Relaxed point defects in LiCuZnGeS4 (I-4)

Each is one defect in a periodic cell, named by the atoms that it adds and removes. Nearby atoms may have rearranged, and its site needn't be the most stable one. Unless it was free, the lattice is the bulk crystal's, which may come from another functional.

One S vacancy (Cu6Ge6Li6S23Zn6, charge +2), relaxed in r2SCAN:
47
Lattice="2.6395 -7.9185 -5.4595 -2.6395 7.9185 -5.4595 10.558 0 0" pbc="T T T"
S 3.911 -1.279 -9.573
S 9.126 -1.289 -9.585
S 1.391 1.312 -9.523
S 6.674 1.322 -9.546
Zn 5.316 -2.57 -8.246
Zn 10.471 -2.571 -8.223
Ge 2.665 0.01 -8.231
Ge 7.904 0.01 -8.225
Zn -0.001 2.648 -8.201
Zn 5.303 2.618 -8.163
S 4.01 -4.065 -6.858
S 9.207 -4.014 -6.882
S 1.412 -1.31 -6.903
S 6.636 -1.241 -6.862
S 9.217 1.251 -6.877
S 6.613 4.063 -6.857
S 3.954 1.207 -6.845
S 1.328 4.027 -6.849
Cu 10.316 -0.361 -5.825
Cu 5.314 -0.012 -5.476
Li 2.657 2.615 -5.534
Li 7.893 2.628 -5.486
Cu 5.242 5.249 -5.453
Cu 0.022 5.331 -5.479
Li 2.645 -7.879 -5.438
Cu 5.281 -5.276 -5.404
Cu 10.51 -5.223 -5.441
Li 2.679 -2.632 -5.424
Li 7.974 -2.572 -5.427
S 6.589 -3.976 -4.088
S 11.808 -3.925 -4.082
S 4.129 -1.393 -4.084
S 6.503 1.349 -4.091
S 3.986 3.914 -4.094
S -1.238 3.981 -4.114
S 9.395 -1.215 -4.033
Zn 7.838 -0.003 -2.765
Ge 5.265 2.65 -2.759
Ge 5.35 -2.718 -2.735
Ge 10.571 -2.642 -2.74
Zn 3.024 -0.38 -2.406
Ge -0.333 2.974 -2.415
S 1.278 -1.372 -1.365
S 6.588 -1.418 -1.396
S 3.934 1.434 -1.397
S 9.181 1.408 -1.353
Li 5.306 0.036 -0.032

One S vacancy (Cu6Ge6Li6S23Zn6, charge -2), relaxed in r2SCAN:
47
Lattice="2.6395 -7.9185 -5.4595 -2.6395 7.9185 -5.4595 10.558 0 0" pbc="T T T"
S 3.964 -1.354 -9.622
S 1.364 1.302 -9.622
S 9.085 -1.374 -9.483
S 6.788 1.354 -9.535
Ge 2.686 0 -8.362
Zn 5.301 2.784 -8.38
Zn 10.587 -2.778 -8.328
Zn 5.244 -2.688 -8.114
Ge 7.892 -0.015 -8.145
Zn 0.101 2.638 -8.116
S 1.394 -1.356 -7.106
S 3.992 1.342 -7.15
S 6.652 4.027 -6.882
S 9.242 -4.038 -6.839
S 3.87 -3.946 -6.779
S 6.529 -1.198 -6.779
S 9.261 1.204 -6.824
S 1.462 3.807 -6.692
Cu 10.529 -0.331 -5.745
Cu 10.684 -5.209 -5.455
Cu 5.043 0.108 -5.474
Cu 5.234 -5.169 -5.434
Li 7.969 -2.552 -5.438
Li 7.884 2.568 -5.433
Cu 0.094 5.111 -5.433
Cu 5.243 5.16 -5.423
Li 2.812 7.887 -5.438
Li 7.8 7.889 -5.441
Li 2.767 -2.332 -5.343
Li 2.64 2.185 -5.289
S 2.902 -0.12 -4.574
S 6.521 -3.82 -4.116
S -1.235 3.817 -4.104
S 1.377 -3.889 -4.043
S 9.464 -1.251 -4.023
S 6.459 1.229 -4.028
S 3.99 3.83 -4.02
Ge 0.272 2.446 -2.886
Ge 5.041 -2.523 -2.775
Ge 10.664 -2.63 -2.693
Ge 5.282 2.584 -2.67
Zn 7.939 -0.007 -2.6
Zn 2.834 -0.148 -2.41
S 6.641 -1.473 -1.366
S 9.29 1.424 -1.392
S 1.352 -1.453 -1.231
S 4.021 1.416 -1.211

One Li vacancy (Cu6Ge6Li5S24Zn6, charge -1), relaxed in r2SCAN:
47
Lattice="2.6395 -7.9185 -5.4595 -2.6395 7.9185 -5.4595 10.558 0 0" pbc="T T T"
S 9.209 -1.225 -9.587
S 1.349 1.222 -9.587
S 3.881 -1.314 -9.532
S 6.679 1.312 -9.532
Zn 5.277 -2.641 -8.188
Zn 10.534 -2.589 -8.236
Ge 2.617 0.019 -8.221
Ge 7.942 -0.022 -8.223
Zn 0.024 2.587 -8.235
Zn 5.282 2.64 -8.189
S 3.949 -4.042 -6.856
S 9.246 -4.044 -6.866
S 1.341 -1.241 -6.853
S 6.614 -1.24 -6.854
S 3.945 1.239 -6.854
S 9.217 1.238 -6.853
S 1.312 4.041 -6.865
S 6.608 4.039 -6.854
Cu 10.59 -5.303 -5.489
Li 7.922 -2.654 -5.466
Li 2.645 -2.643 -5.462
Cu 0 -0.001 -5.459
Cu 5.28 0 -5.456
Li 7.913 2.64 -5.462
Li 2.636 2.651 -5.466
Cu -0.03 5.305 -5.488
Cu 5.24 -5.313 -5.429
Cu 5.315 5.31 -5.426
S 6.499 -3.955 -4.075
S 11.805 -3.954 -4.07
S 4.025 -1.316 -4.055
S 9.321 -1.346 -4.073
S 1.237 1.345 -4.071
S 6.534 1.313 -4.054
S -1.246 3.953 -4.072
S 4.058 3.952 -4.074
Ge 5.272 -2.634 -2.732
Ge 10.588 -2.628 -2.713
Zn 2.582 -0.019 -2.685
Zn 7.978 0.017 -2.685
Ge -0.034 2.625 -2.712
Ge 5.286 2.632 -2.733
S 6.591 -1.409 -1.388
S 3.968 1.407 -1.387
S 1.232 -1.36 -1.342
S 9.326 1.356 -1.34
Li 5.28 -0.001 -0.003

One Ge vacancy (Cu6Ge5Li6S24Zn6, charge -4), relaxed in r2SCAN:
47
Lattice="2.6395 -7.9185 -5.4595 -2.6395 7.9185 -5.4595 10.558 0 0" pbc="T T T"
S 3.901 -1.301 -9.545
S 9.157 -1.299 -9.5
S 1.43 1.321 -9.544
S 6.636 1.328 -9.494
Zn 10.666 -2.77 -8.341
Ge 2.626 -0.038 -8.201
Ge 7.924 0.018 -8.19
Zn 0 2.641 -8.201
Zn 5.173 -2.743 -8.068
Zn 5.28 2.637 -8.134
S 9.212 -4.026 -6.864
S 1.304 -1.274 -6.896
S 6.611 -1.223 -6.865
S 3.956 -4.021 -6.782
S 3.935 1.225 -6.84
S 9.244 1.235 -6.842
S 1.316 4.044 -6.841
S 6.625 4.05 -6.842
Cu 10.556 -5.326 -5.493
Cu 5.298 -5.231 -5.499
Li 2.695 -2.657 -5.512
Li 7.899 -2.646 -5.48
Cu 0.064 0.003 -5.43
Cu 5.274 -0.018 -5.442
Li 2.598 2.59 -5.415
Li 7.965 2.691 -5.413
Cu -0.074 5.275 -5.438
Cu 5.288 5.295 -5.443
S 11.769 -3.958 -4.087
S 9.294 -1.341 -4.085
S 6.519 1.321 -4.071
S 1.24 1.362 -4.135
S -1.234 3.915 -4.13
S 4.043 3.957 -4.071
S 6.567 -3.969 -4.034
S 4.046 -1.342 -4.038
Zn 2.535 0.13 -2.882
Ge 5.278 -2.661 -2.729
Ge 10.572 -2.601 -2.741
Ge 5.281 2.638 -2.736
Zn 8.022 0.101 -2.605
S 1.338 -1.362 -1.437
S 6.587 -1.419 -1.403
S 3.99 1.384 -1.403
S 9.245 1.381 -1.329
Li 10.507 0.024 -0.051
Li 5.299 0.003 -0.015

One Ge vacancy (Cu6Ge5Li6S24Zn6, charge -3, atomic moments summing to 0.8 μB), relaxed in r2SCAN:
47
Lattice="2.6395 -7.9185 -5.4595 -2.6395 7.9185 -5.4595 10.558 0 0" pbc="T T T"
S 3.893 -1.294 -9.531
S 9.17 -1.313 -9.5
S 1.425 1.321 -9.54
S 6.649 1.318 -9.488
Zn 10.663 -2.764 -8.302
Ge 2.629 -0.022 -8.195
Ge 7.924 -0.004 -8.187
Zn 0 2.638 -8.198
Zn 5.193 -2.733 -8.071
Zn 5.28 2.64 -8.135
S 3.946 -4.06 -6.851
S 9.219 -4.041 -6.856
S 1.335 -1.292 -6.876
S 6.615 -1.228 -6.852
S 3.93 1.234 -6.835
S 9.247 1.215 -6.848
S 6.632 4.045 -6.835
S 1.312 4.062 -6.849
Cu 10.56 -5.355 -5.504
Cu 5.283 -5.205 -5.505
Li 2.731 -2.696 -5.506
Li 7.908 -2.65 -5.468
Cu 0.095 -0.011 -5.447
Cu 5.272 -0.018 -5.45
Li 2.599 2.624 -5.419
Li 7.962 2.655 -5.418
Cu -0.095 5.29 -5.449
Cu 5.289 5.295 -5.448
S 11.777 -3.962 -4.082
S 9.304 -1.345 -4.072
S 1.238 1.349 -4.148
S 6.512 1.313 -4.069
S -1.235 3.93 -4.148
S 4.048 3.964 -4.068
S 6.549 -3.958 -4.029
S 4.031 -1.328 -4.04
Zn 2.537 0.123 -2.843
Ge 5.277 -2.636 -2.726
Ge 10.57 -2.619 -2.739
Ge 5.281 2.639 -2.744
Zn 8.006 0.093 -2.61
S 6.587 -1.411 -1.391
S 1.305 -1.349 -1.418
S 3.982 1.4 -1.398
S 9.255 1.42 -1.393
Li 5.291 0.009 -0.008
Li 10.47 0.058 -0.047

One interstitial S atom (Cu6Ge6Li6S25Zn6, charge -2), loosely relaxed in r2SCAN:
49
Lattice="2.6395 -7.9185 -5.4595 -2.6395 7.9185 -5.4595 10.558 0 0" pbc="T T T"
S 9.053 -1.365 -9.554
S 1.343 1.322 -9.634
S 6.697 1.294 -9.626
S 3.792 -1.266 -9.532
Ge 2.58 0.09 -8.257
Zn 0.012 2.681 -8.273
Zn 5.364 2.69 -8.26
Zn 10.522 -2.681 -8.234
Ge 7.923 0.046 -8.215
Zn 4.939 -2.31 -7.799
S 6.899 4.059 -7.181
S 9.238 -4.076 -6.914
S 1.271 -1.177 -6.941
S 3.936 1.26 -6.926
S 9.236 1.331 -6.913
S 1.365 3.982 -6.869
S 6.632 -1.063 -6.76
S 3.73 -4.043 -6.681
Cu 5.283 -5.293 -5.565
Cu 10.602 -5.334 -5.569
Li 7.93 -2.644 -5.555
Li 2.603 -2.427 -5.506
Cu 0.041 0.139 -5.524
Cu -0.004 5.229 -5.491
Li 7.971 7.737 -5.485
Li 2.675 7.832 -5.516
Li 2.97 2.876 -5.359
Cu 5.336 0.133 -5.337
Li 7.764 2.438 -5.344
S 5.55 3.153 -5.124
Cu 4.746 5.244 -4.91
S 1.41 -3.959 -4.314
S 9.444 -1.331 -4.229
S 6.511 -3.957 -4.14
S 4.079 -1.32 -4.07
S 1.316 1.407 -4.126
S -1.26 3.891 -4.104
S 6.776 0.93 -3.721
S 3.475 4.138 -3.431
Ge 10.751 -2.65 -3.005
Ge 5.303 2.64 -2.948
Ge 5.306 -2.673 -2.735
Zn 2.699 0.078 -2.742
Ge 0.012 2.623 -2.737
Zn 8.152 -0.347 -2.549
S 1.406 -1.427 -1.525
S 9.374 1.291 -1.368
S 4.038 1.391 -1.411
S 6.646 -1.618 -1.272

One interstitial S atom (Cu6Ge6Li6S25Zn6, charge -1, atomic moments summing to 0.8 μB), relaxed in r2SCAN:
49
Lattice="2.6395 -7.9185 -5.4595 -2.6395 7.9185 -5.4595 10.558 0 0" pbc="T T T"
S 3.785 -1.24 -9.574
S 1.34 1.332 -9.638
S 6.701 1.303 -9.611
S 9.064 -1.358 -9.524
Ge 2.573 0.09 -8.275
Zn 0.018 2.669 -8.259
Zn 5.351 2.687 -8.256
Zn 10.548 -2.676 -8.217
Ge 7.921 0.059 -8.201
Zn 4.974 -2.245 -7.882
S 6.844 4.079 -7.122
S 9.248 -4.073 -6.893
S 1.29 -1.181 -6.938
S 3.918 1.258 -6.937
S 9.237 1.318 -6.899
S 1.364 3.993 -6.869
S 6.627 -1.06 -6.759
S 3.811 -4.013 -6.749
Cu 5.29 -5.282 -5.554
Cu 10.61 -5.331 -5.552
Li 7.92 -2.645 -5.547
Li 2.632 -2.458 -5.51
Cu 0.036 0.105 -5.521
Cu -0.005 5.233 -5.501
Li 7.963 7.744 -5.483
Cu 5.342 0.176 -5.353
Li 7.78 2.514 -5.373
Li 2.855 2.796 -5.36
S 5.421 3.082 -5.031
Cu 4.753 5.202 -4.96
S 1.406 -3.97 -4.287
S 9.446 -1.367 -4.217
S 6.515 -3.952 -4.132
S 4.097 -1.307 -4.081
S 1.293 1.381 -4.117
S -1.254 3.908 -4.108
S 6.811 0.957 -3.758
S 3.489 4.12 -3.474
Ge 10.745 -2.675 -2.972
Ge 5.364 2.568 -2.852
Zn 2.687 0.048 -2.758
Ge 5.297 -2.673 -2.746
Ge 0.015 2.635 -2.746
Zn 8.194 -0.327 -2.567
S 1.393 -1.431 -1.516
S 9.377 1.312 -1.368
S 4.023 1.38 -1.412
S 6.647 -1.588 -1.302
Li 5.319 -0.056 -0.059

One interstitial Ge atom (Cu6Ge7Li6S24Zn6, charge +4), loosely relaxed in r2SCAN:
49
Lattice="2.6395 -7.9185 -5.4595 -2.6395 7.9185 -5.4595 10.558 0 0" pbc="T T T"
Li 10.491 -0.04 -10.863
Li 5.332 -0.027 -10.822
S 3.814 -1.284 -9.602
S 1.353 1.289 -9.559
S 9.082 -1.368 -9.495
S 6.692 1.299 -9.49
Zn 10.578 -2.564 -8.192
Zn 5.293 -2.165 -8.173
Ge 2.629 0.041 -8.223
Ge 7.96 0.041 -8.154
Zn 0.006 2.644 -8.207
Zn 5.278 2.63 -8.205
S 3.939 -4.104 -6.979
S 1.42 -1.276 -6.875
S 3.976 1.216 -6.89
S 1.309 4.06 -6.894
S 9.348 -3.981 -6.766
S 9.307 1.244 -6.839
S 6.536 4.028 -6.836
S 6.699 -1.181 -6.745
Li 2.633 2.631 -5.724
Li 7.923 2.636 -5.575
Cu 10.579 -0.122 -5.547
Cu 5.295 0.055 -5.466
Cu -0.009 5.221 -5.468
Cu 5.263 5.393 -5.545
Cu 10.561 -5.28 -5.362
Li 2.593 -2.618 -5.364
Li 7.992 -2.601 -5.402
Cu 5.299 -5.292 -5.319
S 6.572 -3.93 -4.096
S 4.109 -1.359 -4.144
S 6.61 1.307 -4.127
S -1.323 3.967 -4.129
S 11.79 -3.94 -4.029
S 9.403 -1.275 -4.035
S 1.207 1.297 -3.981
S 4.078 3.978 -3.982
Ge 2.644 2.637 -2.851
Ge 5.298 -2.678 -2.763
Ge 10.521 -2.685 -2.69
Zn 2.629 -0.479 -2.715
Zn 7.907 -0.079 -2.731
Ge -0.361 2.6 -2.725
Ge 5.647 2.677 -2.729
S 3.987 1.462 -1.518
S 6.507 -1.367 -1.412
S 1.226 -1.461 -1.287
S 9.134 1.339 -1.308

One interstitial Ge atom (Cu6Ge7Li6S24Zn6, charge +2), loosely relaxed in r2SCAN:
49
Lattice="2.6395 -7.9185 -5.4595 -2.6395 7.9185 -5.4595 10.558 0 0" pbc="T T T"
Li 5.262 0.004 -10.913
S 3.853 -1.292 -9.552
S 6.688 1.284 -9.552
S 9.191 -1.289 -9.545
S 1.363 1.353 -9.534
Ge 2.566 -0.007 -8.258
Zn 5.208 -2.658 -8.236
Zn 10.575 -2.555 -8.172
Ge 7.954 0.013 -8.227
Zn -0.039 2.645 -8.164
Zn 5.406 2.688 -8.24
S 3.979 1.252 -6.951
S 6.731 -1.39 -6.95
S 1.291 4.086 -6.869
S 3.913 -4.006 -6.845
S 1.327 -1.17 -6.821
S 9.191 1.251 -6.834
S 6.604 4.068 -6.829
S 9.326 -3.885 -6.67
Cu 4.984 -0.546 -5.98
Li 2.559 -2.652 -5.493
Li 7.886 2.648 -5.464
Li 2.53 2.76 -5.473
Li 13.171 -7.87 -5.447
Cu 5.23 -5.237 -5.448
Cu 10.585 -5.242 -5.363
Cu 10.53 0.046 -5.447
Cu -0.014 5.264 -5.414
Cu 5.288 5.309 -5.438
Li 7.923 -2.573 -5.32
Ge 4.189 1.034 -4.327
S 6.541 -3.982 -4.065
S 4.04 -1.426 -4.078
S -1.309 3.981 -4.058
S 11.8 -3.898 -4.02
S 9.331 -1.266 -4.018
S 1.147 1.405 -4.041
S 4.092 3.982 -4.04
S 6.511 1.46 -3.871
Ge 5.352 -2.693 -2.7
Ge 10.548 -2.606 -2.698
Ge -0.093 2.705 -2.695
Zn 7.957 -0.026 -2.616
Zn 2.383 0.149 -2.517
Ge 5.346 2.888 -2.495
S 6.57 -1.402 -1.354
S 1.283 -1.401 -1.303
S 9.217 1.448 -1.333
S 3.99 1.486 -1.322

One interstitial Ge atom (Cu6Ge7Li6S24Zn6, charge +3, atomic moments summing to 0.7 μB), relaxed in r2SCAN:
49
Lattice="2.6395 -7.9185 -5.4595 -2.6395 7.9185 -5.4595 10.558 0 0" pbc="T T T"
Li 10.538 -0.009 -10.898
Li 5.34 -0.049 -10.833
S 3.826 -1.29 -9.579
S 1.382 1.305 -9.558
S 9.135 -1.304 -9.515
S 6.673 1.308 -9.502
Zn 10.575 -2.557 -8.193
Zn 5.294 -2.279 -8.175
Ge 2.633 0.04 -8.212
Ge 7.944 0.046 -8.174
Zn 0.017 2.638 -8.2
Zn 5.27 2.638 -8.199
S 3.867 -4.053 -6.908
S 1.393 -1.248 -6.862
S 3.967 1.229 -6.87
S 1.318 4.046 -6.869
S 9.35 -3.977 -6.777
S 6.678 -1.182 -6.776
S 9.275 1.254 -6.848
S 6.569 4.022 -6.847
Li 2.639 2.634 -5.634
Cu 10.516 -0.12 -5.538
Cu 5.291 0.046 -5.46
Li 7.922 2.637 -5.547
Cu -0.006 5.229 -5.459
Cu 5.325 5.395 -5.538
Cu 5.289 -5.284 -5.413
Cu 10.561 -5.281 -5.372
Li 2.586 -2.596 -5.375
Li 7.945 -2.634 -5.439
S 6.545 -3.947 -4.097
S 4.099 -1.354 -4.12
S 9.347 -1.339 -4.056
S 6.612 1.303 -4.118
S 9.231 3.972 -4.118
S 11.81 -3.95 -4.042
S 1.11 1.237 -4.015
S 4.175 4.037 -4.015
Ge 5.292 -2.684 -2.751
Ge 2.644 2.636 -2.83
Ge 10.538 -2.688 -2.714
Zn 2.63 -0.366 -2.717
Zn 7.91 -0.086 -2.732
Ge -0.33 2.598 -2.727
Ge 5.616 2.677 -2.727
S 6.533 -1.395 -1.404
S 4.059 1.408 -1.448
S 1.247 -1.462 -1.316
S 9.134 1.334 -1.316

One interstitial Ge atom (Cu6Ge7Li6S24Zn6, charge +1, atomic moments summing to 0.7 μB), loosely relaxed in r2SCAN:
49
Lattice="2.6395 -7.9185 -5.4595 -2.6395 7.9185 -5.4595 10.558 0 0" pbc="T T T"
Li 5.274 -0.006 -10.899
S 3.877 -1.334 -9.614
S 1.217 1.386 -9.639
S 9.191 -1.292 -9.544
S 6.679 1.289 -9.524
Zn 5.188 -2.646 -8.27
Ge 2.554 0.055 -8.333
Ge 7.956 0.006 -8.22
Zn -0.063 2.639 -8.195
Zn 5.412 2.666 -8.152
Zn 10.578 -2.546 -8.149
S 6.74 -1.416 -6.963
S 3.903 -3.988 -6.867
S 1.28 4.043 -6.878
S 1.323 -1.174 -6.836
S 4.031 1.25 -6.826
S 9.177 1.257 -6.828
S 6.642 4.098 -6.818
S 9.31 -3.874 -6.654
Cu 5.006 -0.599 -5.954
Li 2.554 -2.638 -5.512
Cu 10.538 0.042 -5.457
Li 2.543 2.771 -5.469
Cu 5.184 -5.21 -5.421
Cu 10.565 -5.246 -5.358
Li 7.872 2.643 -5.443
Cu -0.033 5.254 -5.447
Cu 5.286 5.293 -5.422
Li 7.903 -2.586 -5.292
Ge 4.252 1.088 -4.395
S 4.067 -1.469 -4.086
S 1.136 1.419 -4.05
S -1.328 3.995 -4.064
S 6.556 -4.027 -4.021
S 11.79 -3.884 -4.036
S 9.315 -1.253 -4.012
S 4.102 3.961 -4.015
S 6.549 1.471 -3.806
Ge 5.342 -2.726 -2.697
Ge 10.57 -2.577 -2.711
Ge -0.101 2.712 -2.708
Zn 7.946 -0.04 -2.585
Zn 2.505 0.199 -2.589
Ge 5.333 2.862 -2.447
S 1.338 -1.358 -1.369
S 6.559 -1.429 -1.339
S 9.205 1.457 -1.335
S 3.985 1.512 -1.234
Li 10.507 0.005 -0.056

S in place of one Li atom (Cu6Ge6Li5S25Zn6, charge +1), loosely relaxed in r2SCAN:
48
Lattice="2.6395 -7.9185 -5.4595 -2.6395 7.9185 -5.4595 10.558 0 0" pbc="T T T"
Li 5.283 -0.003 -10.881
S 3.872 -1.269 -9.482
S 6.685 1.274 -9.477
S 1.407 1.303 -9.439
S 9.078 -1.401 -9.346
Zn 5.288 -2.595 -8.15
Zn 5.271 2.623 -8.157
Zn 10.59 -2.603 -8.082
Ge 2.647 0.049 -8.126
Ge 7.895 -0.017 -8.088
Zn 0.008 2.586 -8.146
S 9.309 -4.123 -6.807
S 3.985 -4.045 -6.811
S 1.372 -1.224 -6.78
S 6.576 -1.24 -6.755
S 3.948 1.285 -6.787
S 9.202 1.253 -6.784
S 1.227 4.124 -6.825
S 6.595 4.057 -6.827
Cu 10.614 -5.443 -5.486
Li 7.905 -2.723 -5.488
Cu -0.002 0.007 -5.456
Li 2.617 2.726 -5.481
Cu -0.051 5.421 -5.461
Cu 5.271 -5.304 -5.374
Li 2.644 -2.66 -5.445
Cu 5.23 0.012 -5.425
Li 7.911 2.668 -5.435
Cu 5.237 5.276 -5.411
S 11.818 -4.036 -4.11
S 9.314 -1.373 -4.138
S 4.018 -1.338 -4.063
S 1.243 1.36 -4.107
S 6.488 1.351 -4.094
S -1.254 4.018 -4.069
S 6.497 -3.945 -4.019
S 4.023 3.945 -4.014
Ge 10.48 -2.776 -2.857
Zn 7.782 -0.143 -2.879
Zn 2.775 0.17 -2.824
Ge 0.104 2.771 -2.815
Ge 5.249 -2.631 -2.703
Ge 5.294 2.643 -2.706
S 1.304 -1.38 -1.577
S 9.191 1.399 -1.629
S 6.574 -1.408 -1.365
S 3.989 1.426 -1.337
S 10.303 -0.244 -0.725

S in place of one Li atom (Cu6Ge6Li5S25Zn6, charge +3), loosely relaxed in r2SCAN:
48
Lattice="2.6395 -7.9185 -5.4595 -2.6395 7.9185 -5.4595 10.558 0 0" pbc="T T T"
S 3.869 -1.312 -9.56
S 9.06 -1.411 -9.514
S 6.642 1.269 -9.521
S 1.418 1.481 -9.545
Zn 10.612 -2.664 -8.201
Zn 5.315 -2.591 -8.205
Ge 2.665 -0.049 -8.184
Ge 7.883 0.01 -8.165
Zn 5.281 2.638 -8.172
Zn -0.135 2.724 -8.171
S 9.273 -4.052 -6.879
S 1.289 -1.21 -6.881
S 3.946 1.21 -6.861
S 9.246 1.214 -6.879
S 1.329 3.961 -6.862
S 3.984 -3.976 -6.837
S 6.632 -1.255 -6.825
S 6.615 4.027 -6.829
S 2.603 -7.597 -5.59
Cu 5.314 -5.242 -5.477
Li 2.607 -2.588 -5.488
Cu 0 0.005 -5.45
Cu 5.302 -0.011 -5.455
Li 2.642 2.586 -5.455
Li 7.937 2.589 -5.491
Cu 10.468 -5.258 -5.378
Li 7.975 -2.648 -5.45
Cu 0.038 5.193 -5.448
Cu 5.252 5.24 -5.429
S 6.544 -3.956 -4.064
S 11.757 -3.894 -4.109
S 4.05 -1.362 -4.093
S 6.538 1.337 -4.061
S -1.221 3.874 -4.067
S 4.014 3.926 -4.062
S 9.327 -1.279 -4.023
S 1.255 1.268 -4.03
Zn 7.734 -0.178 -2.793
Ge 0.166 2.724 -2.785
Ge 5.249 -2.689 -2.748
Ge 10.519 -2.654 -2.725
Zn 2.73 -0.012 -2.729
Ge 5.281 2.638 -2.731
S 1.457 -1.541 -1.436
S 6.519 -1.472 -1.355
S 3.986 1.41 -1.382
S 9.254 1.479 -1.232
Li 5.261 -0.005 -0.015

S in place of one Li atom (Cu6Ge6Li5S25Zn6, charge -1), loosely relaxed in r2SCAN:
48
Lattice="2.6395 -7.9185 -5.4595 -2.6395 7.9185 -5.4595 10.558 0 0" pbc="T T T"
S 3.955 -1.341 -9.499
S 1.409 1.168 -9.494
S 9.207 -1.368 -9.375
S 6.551 1.18 -9.305
Ge 2.692 -0.035 -8.161
Zn 0.044 2.548 -8.192
Zn 5.323 -2.655 -8.124
Zn 10.607 -2.741 -8.127
Ge 7.937 -0.102 -8.079
Zn 5.283 2.649 -8.047
S 3.997 -4.15 -6.894
S 1.422 -1.337 -6.82
S 3.947 1.206 -6.773
S 9.247 1.199 -6.787
S 1.322 4.061 -6.841
S 6.636 4.09 -6.797
S 9.301 -4.182 -6.743
S 6.642 -1.338 -6.711
S 12.135 -6.809 -5.72
Cu 0.016 5.476 -5.587
Li 2.66 -2.808 -5.458
Cu 0.09 -0.046 -5.487
Li 2.754 2.744 -5.506
Li 7.935 2.65 -5.467
Li 2.698 7.877 -5.455
Cu 5.284 -5.404 -5.399
Li 7.97 -2.789 -5.411
Cu 5.228 -0.097 -5.441
Cu 5.332 5.341 -5.386
Cu 10.444 -5.375 -5.082
S -1.169 4.071 -4.254
S 1.418 1.325 -4.243
S 6.449 1.318 -4.164
S 4.015 -1.414 -4.065
S 9.393 -1.416 -4.141
S 6.516 -4.031 -4.027
S 11.79 -3.953 -3.951
S 4.104 3.964 -4.007
Zn 7.859 -0.165 -2.983
Ge 0.177 2.734 -3.044
Ge 5.291 -2.675 -2.725
Zn 2.647 -0.023 -2.732
Ge 5.323 2.598 -2.697
Ge 10.633 -2.568 -2.64
S 9.017 1.693 -2.118
S 6.645 -1.416 -1.429
S 4.005 1.348 -1.38
S 1.222 -1.185 -1.337

S in place of one Li atom (Cu6Ge6Li5S25Zn6, charge -3), loosely relaxed in r2SCAN:
48
Lattice="2.6395 -7.9185 -5.4595 -2.6395 7.9185 -5.4595 10.558 0 0" pbc="T T T"
S 9.326 -0.38 -10.61
S 6.437 1.52 -9.716
S 3.925 -1.294 -9.518
S 1.416 1.271 -9.547
S 9.147 -2.07 -9.44
Ge 8.047 0.081 -8.462
Zn 5.224 2.674 -8.269
Ge 2.685 0.056 -8.215
Zn 0.057 2.622 -8.179
Zn 10.84 -2.747 -8.143
Zn 5.317 -2.578 -8.078
S 9.207 -3.978 -6.883
S 6.642 3.967 -6.943
S 1.368 4.107 -6.886
S 3.978 -4.057 -6.842
S 1.423 -1.221 -6.828
S 3.941 1.304 -6.841
S 6.49 -1.248 -6.734
S 9.38 1.431 -6.726
Cu 5.1 4.919 -5.591
Li 2.713 -2.634 -5.457
Li 7.876 -2.582 -5.502
Cu 0.02 -0.001 -5.466
Li 2.542 2.608 -5.517
Cu 0.057 5.376 -5.52
Cu 5.283 -5.304 -5.426
Cu 10.539 -5.155 -5.442
Cu 5.235 0.055 -5.429
Li 7.952 2.685 -5.438
S 6.478 -3.882 -4.096
S 11.851 -3.916 -4.086
S 9.338 -1.319 -4.072
S 1.316 1.272 -4.055
S 6.517 1.346 -4.063
S -1.076 3.95 -4.141
S 4 -1.274 -4.037
S 3.868 3.837 -4.049
Ge 5.291 -2.567 -2.754
Ge 0.093 2.64 -2.778
Ge 10.606 -2.616 -2.723
Zn 2.643 -0.012 -2.655
Zn 7.999 0.043 -2.685
Ge 5.275 2.659 -2.732
S 9.211 1.603 -1.494
S 1.293 -1.361 -1.377
S 6.641 -1.404 -1.397
S 3.989 1.403 -1.375
Li 5.301 -0.004 -0.027

S in place of one Li atom (Cu6Ge6Li5S25Zn6, charge -2, atomic moments summing to 0.7 μB), loosely relaxed in r2SCAN:
48
Lattice="2.6395 -7.9185 -5.4595 -2.6395 7.9185 -5.4595 10.558 0 0" pbc="T T T"
S 9.27 -0.224 -10.283
S 1.471 1.305 -9.558
S 6.477 1.54 -9.643
S 3.926 -1.293 -9.543
S 9.084 -2.04 -9.303
Ge 7.937 0.17 -8.4
Ge 2.699 0.054 -8.225
Zn 0.069 2.622 -8.221
Zn 5.196 2.726 -8.231
Zn 10.849 -2.768 -8.134
Zn 5.323 -2.599 -8.143
S 3.983 -4.044 -6.87
S 9.223 -4.049 -6.882
S 6.653 3.982 -6.918
S 1.342 4.115 -6.885
S 1.429 -1.219 -6.843
S 6.529 -1.226 -6.807
S 3.95 1.298 -6.843
S 9.315 1.342 -6.838
Cu 5.314 -5.269 -5.451
Cu 10.583 -5.226 -5.491
Li 2.723 -2.628 -5.461
Li 7.906 -2.594 -5.547
Cu 10.558 -0.007 -5.492
Li 2.54 2.607 -5.53
Li 7.958 2.652 -5.462
Cu 5.153 4.965 -5.55
Cu 0.014 5.401 -5.538
Cu 5.256 0.024 -5.448
S -1.095 3.94 -4.162
S 11.853 -3.926 -4.102
S 6.488 -3.847 -4.1
S 9.331 -1.347 -4.103
S 1.29 1.27 -4.085
S 6.542 1.322 -4.077
S 3.897 3.807 -4.066
S 4.007 -1.264 -4.026
Ge 0.084 2.642 -2.796
Ge 5.291 -2.558 -2.737
Ge 10.6 -2.627 -2.744
Zn 8.003 0.029 -2.715
Ge 5.28 2.612 -2.743
Zn 2.595 -0.019 -2.645
S 9.286 1.516 -1.488
S 6.66 -1.403 -1.38
S 3.99 1.383 -1.375
S 1.199 -1.336 -1.348
Li 5.329 0.012 -0.013
